Relaxed structures: amorphous Si oxynitride with 92% N

A learned potential made each cell by melting and quenching, and DFT then relaxed it at 0 K.

A cell of the glass, with its volume free (N54O5Si43), relaxed in r2SCAN+rVV10:
102
Lattice="10.2924 0 0 0 10.2924 0 0 0 10.2924" pbc="T T T"
N 0.657 9.837 0.036
N 9.815 2.873 0.134
O 8.026 0.738 0.256
Si 8.612 6.859 0.378
Si 4.121 10.205 0.528
N 1.829 3.261 0.623
N 4.06 8.38 0.573
O 5.332 1.122 0.692
N 0.05 7.118 0.692
Si 3.252 2.482 0.849
Si 7.775 9.554 0.913
N 6.476 4.004 0.984
Si 3.751 6.697 0.955
N 2.827 0.793 1.192
Si 0.255 8.819 1.26
Si 0.475 3.042 1.646
Si 5.733 2.516 1.666
O 9.044 9.146 1.841
N 7.901 6.343 1.902
Si 0.764 6.172 1.997
N 4.907 6.131 2.077
N 2.441 6.601 2.051
Si 6.451 5.334 2.155
N 6.597 9.586 2.185
N 4.151 2.895 2.256
N 0.675 4.527 2.536
Si 1.847 0.479 2.629
N 0.452 1.647 2.696
N 1.15 9.212 2.754
N 6.734 2.091 2.981
Si 3.667 6.601 3.302
N 10.232 6.933 3.279
Si 5.834 8.606 3.415
Si 6.888 0.483 3.482
Si 8.513 7.022 3.532
N 4.18 8.191 3.721
N 3.107 0.601 3.841
Si 3.505 2.319 3.841
N 6.511 4.669 3.775
N 6.825 7.409 3.98
Si 1.671 4.45 4.052
Si 0.529 8.291 4.069
Si 9.763 1.758 4.168
N 8.374 0.644 4.276
Si 7.2 3.16 4.281
N 2.113 2.943 4.436
N 8.95 3.297 4.4
N 3.17 5.45 4.449
N 5.734 10.023 4.494
Si 4.047 9.697 4.632
O 4.761 2.669 4.825
N 9.268 8.482 4.847
Si 6.613 5.984 4.886
N 8.359 6.031 5.137
N 0.647 5.117 5.239
Si 9.347 4.627 5.426
N 1.547 7.961 5.438
N 0.072 0.984 5.604
Si 9.042 10.059 5.591
N 6.898 2.801 6.072
Si 3.789 5.301 6.068
N 5.412 5.927 6.1
Si 1.145 6.42 6.155
N 3.728 9.404 6.308
Si 5.219 2.65 6.368
Si 8.805 7.605 6.396
Si 2.177 8.89 6.728
N 2.562 5.996 7.025
N 9.014 4.264 7.085
N 8.691 9.304 7.071
N 4.102 3.902 7.191
N 10.107 6.759 7.231
Si 0.483 1.27 7.257
N 4.477 1.446 7.282
Si 8.09 2.855 7.38
N 7.43 7.293 7.396
N 1.266 10.073 7.549
Si 5.937 6.589 7.641
Si 4.736 10.045 7.621
N 9.237 1.635 7.985
Si 3.324 2.463 8.04
N 1.593 2.378 8.128
N 5.007 7.878 8.113
O 6.338 10.031 8.051
Si 9.579 5.426 8.236
Si 7.493 8.836 8.231
N 2.201 7.976 8.538
Si 2.067 6.179 8.66
N 5.904 5.28 8.822
N 0.827 5.021 8.942
N 7.392 2.929 8.953
Si 4.399 4.555 8.997
Si 1.658 9.583 9.111
N 3.643 10.016 9.091
Si 3.862 8.217 9.18
Si 0.94 3.37 9.479
Si 8.655 1.907 9.621
N 3.947 3.019 9.578
N 8.469 5.539 9.567
Si 7.121 4.43 9.698
N 3.432 5.882 9.702
N 7.816 8.371 9.94

A cell of the glass, with its volume free (N52O4Si41), relaxed in r2SCAN+rVV10:
97
Lattice="10.1803 0 0 0 10.1803 0 0 0 10.1803" pbc="T T T"
N 2.209 9.399 0.024
N 8.145 9.808 0.269
Si 3.841 9.986 0.306
Si 6.651 0.266 0.647
N 5.44 8.887 0.633
N 8.18 7.184 0.817
Si 0.711 2.852 0.897
N 3.166 4.759 0.874
Si 1.301 8.177 0.872
Si 1.767 5.756 1.146
N 8.134 4.741 1.248
Si 8.509 8.667 1.453
N 3.981 0.983 1.584
N 0.68 4.443 1.75
N 10.15 8.857 1.784
N 0.962 1.477 1.885
N 2.229 7.25 1.969
O 6.628 0.978 2.074
Si 7.649 6.194 2.122
N 5.2 3.455 2.289
Si 5.692 8.082 2.318
Si 3.524 3.932 2.374
Si 2.561 1.178 2.533
Si 9.315 4.556 2.518
N 6.007 6.392 2.458
O 7.257 8.666 2.616
Si 0.41 0.051 2.682
Si 5.33 1.749 2.694
Si 5.454 4.914 3.19
O 4.378 8.435 3.196
N 2.057 9.832 3.193
N 2.781 2.698 3.34
Si 2.715 8.219 3.315
N 8.683 5.946 3.422
N 3.775 5.24 3.453
N 8.957 3.333 3.621
N 9.325 0.376 3.783
N 5.338 1.34 4.274
Si 9.483 1.96 4.516
N 6.325 4.591 4.628
N 2.096 7.329 4.645
Si 2.987 5.838 4.813
Si 7.866 3.821 4.924
Si 2.275 2.8 5.003
Si 8.421 6.501 5.063
Si 9.226 9.423 5.117
N 9.493 7.744 5.195
N 0.816 1.98 5.285
N 2.125 4.49 5.515
N 8.154 2.301 5.64
N 6.858 7.151 5.576
Si 4.709 0.862 5.665
Si 5.824 5.79 5.798
Si 0.961 7.869 5.842
N 0.605 9.567 5.815
N 4.194 6.377 5.852
N 7.72 9.79 5.888
N 3.127 1.503 5.957
N 8.558 5.024 5.975
Si 1.586 0.683 6.347
N 5.032 9.43 6.348
Si 6.61 8.631 6.463
Si 7.528 1.139 6.639
O 5.875 1.592 7.05
Si 1.532 4.955 7.084
N 0.953 6.61 7.101
N 5.597 5.179 7.339
N 2.402 9.166 7.342
Si 4.125 6.09 7.548
N 0.308 3.857 7.647
Si 8.91 4.598 7.598
Si 4.022 9.128 7.704
N 1.076 1.044 7.985
N 8.387 0.911 8.082
N 2.881 5.059 8.191
N 7.057 8.506 8.24
N 4.48 7.58 8.412
N 7.642 3.673 8.459
N 9.003 5.956 8.645
Si 0.18 7.001 8.619
Si 1.392 9.669 8.623
Si 5.255 1.712 8.693
Si 0.662 2.509 8.662
Si 6.09 4.454 8.73
N 10.043 8.73 8.695
Si 8.454 9.482 8.769
N 4.312 0.297 8.896
N 4.77 3.315 9.091
Si 8.099 2.177 9.251
Si 5.955 7.607 9.295
Si 3.209 3.972 9.512
N 6.362 5.921 9.671
N 6.554 1.571 9.768
N 1.893 2.925 9.784
N 9.627 2.46 9.949
Si 8.058 5.785 10.04
N 1.032 6.755 10.09

A cell of the glass, with its volume free (N54O5Si43), relaxed in r2SCAN+rVV10:
102
Lattice="10.2737 0 0 0 10.2737 0 0 0 10.2737" pbc="T T T"
N 2.905 3.391 0.02
Si 1.385 8.307 0.01
N 5.333 9.765 0.007
Si 9.099 2.189 0.111
Si 6.165 8.236 0.203
N 8.673 5.711 0.333
Si 8.969 7.471 0.328
N 0.68 9.841 0.323
Si 1.228 3.765 0.43
N 5.484 2.111 0.593
N 0.484 2.225 0.623
N 2.96 0.927 0.683
Si 3.758 9.694 0.73
Si 3.815 2.326 1.091
N 3.92 5.68 1.211
N 8.426 3.02 1.434
Si 7.99 4.694 1.493
N 1.623 7.545 1.49
N 6.331 4.493 1.668
N 6.045 7.442 1.848
N 1.151 4.706 1.899
Si 2.346 6.076 1.86
N 9.085 8.376 1.899
Si 10.231 9.76 1.856
Si 6.004 2.8 2.131
Si 5.391 5.834 2.169
N 3.85 9.059 2.322
N 9.073 0.54 2.531
N 4.342 2.75 2.682
Si 8.66 2.119 2.895
N 8.614 5.166 2.997
Si 2.38 8.418 3.037
Si 5.346 8.584 3.028
Si 8.17 9.403 3.013
N 6.481 9.833 2.981
N 1.123 9.641 3.05
Si 10.257 4.538 3.262
N 2.833 6.703 3.398
N 7.008 2.131 3.504
N 9.814 2.921 3.913
N 5.756 5.586 3.938
O 2.39 1.591 3.975
Si 3.485 2.752 4.151
Si 7.468 5.299 4.224
Si 1.626 0.222 4.434
Si 6.755 0.578 4.392
O 2.853 4.219 4.355
N 0.594 5.493 4.534
Si 2.279 5.696 4.59
N 5.217 8.072 4.724
N 2.602 9.122 4.805
N 8.167 9.746 4.784
Si 4.977 6.454 5.287
Si 9.915 2.28 5.538
O 4.265 2.588 5.548
N 8.305 5.519 5.622
N 0.606 0.829 5.71
N 5.709 0.461 5.776
Si 10.035 5.252 6.007
N 3.106 6.42 5.968
Si 5.502 9.028 6.187
O 8.489 1.873 6.276
Si 2.707 8.376 6.266
Si 8.408 9.079 6.367
N 0.102 3.586 6.535
N 5.868 5.976 6.624
Si 5.179 1.895 6.68
N 9.147 7.57 6.7
Si 7.569 6.684 6.879
N 6.915 8.394 6.889
N 6.395 3.102 7.042
N 0.791 6.032 7.166
N 4.131 8.686 7.186
Si 0.584 0.145 7.315
N 1.344 8.803 7.272
Si 2.421 5.58 7.465
N 2.603 3.875 7.624
Si 7.692 2.212 7.694
Si 6.213 4.688 7.706
Si 0.206 7.548 7.729
N 9.211 9.986 7.679
Si 1.018 3.212 7.944
N 7.761 5.45 8.134
N 4.433 1.732 8.294
N 1.154 1.436 8.392
N 6.937 0.804 8.457
Si 3.929 7.951 8.725
Si 3.764 3.284 8.758
N 3.054 6.416 8.766
N 5.017 4.464 8.939
N 8.491 3.035 9.002
Si 8.151 9.97 9.038
Si 8.965 4.738 9.142
N 0.432 4.305 9.25
Si 5.582 1.043 9.499
N 5.269 7.197 9.499
N 0.065 7.54 9.462
Si 4.335 5.787 9.788
N 7.744 8.461 9.827
N 2.927 8.832 9.763
Si 1.426 1.017 10.134
O 8.67 0.654 10.247

A cell of the glass, with its volume free (N52O4Si41), relaxed in r2SCAN+rVV10:
97
Lattice="10.1992 0 0 0 10.1992 0 0 0 10.1992" pbc="T T T"
Si 4.307 8.582 0.15
Si 7.574 6.491 0.269
Si 9.351 0.638 0.427
N 4.365 1.744 0.352
O 4.613 7.024 0.361
N 5.758 9.533 0.491
N 9.23 6.441 0.737
N 0.226 9.541 0.74
N 4.601 4.593 1.034
N 2.037 2.879 1.348
Si 3.777 3.121 1.258
N 8.742 3.713 1.313
Si 4.776 0.346 1.363
Si 10.127 7.916 1.391
Si 9.793 5.029 1.487
N 3.648 9.227 1.625
N 6.865 6.128 1.89
N 8.664 1.101 2.016
N 6.375 3.033 2.33
Si 5.857 4.731 2.295
Si 8.035 2.688 2.487
N 8.641 8.372 2.531
N 1.226 7.784 2.622
Si 2.51 8.978 2.803
N 5.485 0.632 2.854
Si 2.251 2.089 2.893
N 3.81 2.726 2.923
N 0.006 5.367 3.104
N 2.14 0.418 3.223
Si 7.431 7.237 3.157
Si 8.779 9.992 3.167
Si 5.292 2.189 3.408
N 6.037 8.118 3.693
Si 1.299 6.492 3.754
N 5.457 4.674 4.036
N 2.511 5.253 3.975
Si 6.133 9.798 3.981
O 10.015 0.057 4.149
N 8.175 3.443 4.121
N 3.134 8.251 4.259
N 7.656 0.109 4.421
N 1.405 2.475 4.377
Si 9.14 4.864 4.398
Si 1.19 0.738 4.605
N 7.939 6.202 4.553
Si 3.995 5.179 4.892
Si 4.72 8.133 4.852
Si 6.62 3.613 5.01
N 5.618 2.224 5.106
Si 1.706 4.028 5.066
N 1.032 7.128 5.445
N 5.177 9.732 5.408
N 4.921 6.544 5.637
N 0.154 4.648 5.652
Si 2.204 8.371 5.72
Si 6.717 6.097 5.786
N 1.483 9.943 5.978
Si 8.107 0.106 6.06
N 3.144 4.226 6.127
Si 5.377 0.978 6.318
N 6.808 4.495 6.473
Si 0.468 6.024 6.653
N 8.847 8.877 6.733
N 9.38 1.129 6.827
N 3.429 8.214 6.915
N 6.912 0.883 7.048
Si 0.082 9.88 7.007
N 6.757 7.15 7.067
Si 4.959 7.228 7.43
N 4.169 0.981 7.593
Si 2.993 4.715 7.791
Si 8.247 7.62 7.776
N 1.58 5.621 7.892
N 9.508 6.458 7.886
Si 3.832 9.513 7.974
Si 8.177 1.489 8.061
Si 6.748 4.139 8.207
N 4.337 5.721 8.282
O 5.449 3.142 8.401
O 0.66 9.422 8.39
N 5.299 8.69 8.456
N 8.12 3.16 8.589
Si 4.207 2.172 8.868
N 2.803 3.285 8.907
Si 0.51 6.131 9.178
N 8.05 0.432 9.432
N 3.004 9.344 9.431
Si 6.789 9.333 9.417
N 6.688 5.331 9.491
N 7.743 7.922 9.453
Si 1.379 8.94 9.735
N 0.024 1.977 9.852
Si 9.181 3.349 9.889
Si 4.973 5.61 9.88
Si 1.428 3.029 9.995
N 0.383 4.518 10.036
N 1.158 7.337 10.163

A cell of the glass, with its volume free (N54O5Si43), relaxed in r2SCAN+rVV10:
102
Lattice="10.4599 0 0 0 10.4599 0 0 0 10.4599" pbc="T T T"
Si 7.074 0.327 0.115
Si 9.721 1.958 0.504
N 9.446 3.67 0.454
N 6.867 3.585 0.619
N 3.304 5.821 0.639
Si 0.197 4.686 1
N 9.739 8.09 0.975
Si 3.214 4.192 1.121
Si 4.656 6.88 1.12
N 4.458 8.665 1.093
Si 0.442 9.46 1.376
N 1.615 3.615 1.479
N 0.271 0.923 1.585
Si 4.616 1.935 1.607
O 7.227 10.027 1.563
N 3.169 1.039 1.919
Si 7.185 2.931 2.137
Si 3.453 9.717 2.078
Si 1.563 1.918 2.212
N 8.54 1.861 2.155
N 4.362 3.576 2.176
N 1.913 9.008 2.174
N 10.049 5.607 2.283
Si 9.279 7.204 2.395
N 5.985 1.637 2.58
N 5.349 6.245 2.586
O 7.69 7.319 2.693
Si 7.321 0.648 2.801
N 9.928 9.7 3.074
Si 9.746 0.939 3.168
Si 5.191 4.628 3.182
N 6.847 4.044 3.342
Si 0.628 6.043 3.555
N 2.27 6.697 3.624
Si 2.348 8.392 3.702
N 3.896 9.233 3.727
N 0.584 2.011 3.774
Si 6.584 6.822 3.752
N 10.012 7.28 3.99
N 8.212 0.689 4.243
N 1.212 4.615 4.266
Si 10.183 8.867 4.539
N 4.231 4.765 4.58
Si 2.672 5.449 4.699
Si 0.304 3.331 4.823
Si 7.379 4.058 4.952
N 6.064 7.871 5.018
N 1.382 9.026 4.96
N 7.09 5.734 5.118
Si 4.932 9.137 5.118
N 9.018 3.586 5.327
N 6.031 10.445 5.537
Si 7.85 10.356 5.693
N 6.172 3.22 5.942
O 2.989 0.598 5.965
N 9.191 9.25 5.964
Si 4.763 4.276 6.15
Si 2.38 9.542 6.209
Si 6.304 6.701 6.297
N 3.745 8.472 6.327
N 2.325 5.813 6.364
Si 6.181 1.531 6.454
N 0.686 3.385 6.574
N 3.426 3.324 6.668
N 4.876 5.912 6.903
N 7.721 1.035 7.019
Si 9.52 3.507 6.953
Si 3.405 1.683 7.109
Si 2.057 4.288 7.129
Si 3.447 6.915 7.112
Si 10.066 9.302 7.475
N 1.393 9.441 7.555
N 5.009 1.412 7.668
O 7.031 7.061 7.709
N 10.04 0.468 8.041
Si 8.7 1.439 8.355
N 8.728 3.227 8.357
N 2.476 1.433 8.457
N 10.178 7.945 8.601
N 2.62 7.193 8.69
N 2.078 4.39 8.809
N 6.341 4.474 8.938
Si 1.425 8.441 8.938
Si 5.073 0.416 9.016
Si 1.054 0.559 9.007
Si 6.704 6.166 9.093
O 4.025 9.61 9.101
N 6.401 9.762 9.412
Si 2.177 2.782 9.491
Si 2.191 5.878 9.702
N 8.3 5.964 9.806
N 0.686 2.016 9.878
Si 8.093 4.201 9.922
N 8.436 1.154 10.036
Si 5.552 3.338 9.972
Si 9.701 7.029 9.991
Si 5.153 8.695 9.978
N 5.577 7.053 10.053
N 1.209 9.66 10.148
N 3.766 3.154 10.294
N 0.602 5.949 10.31
N 5.538 1.441 10.415
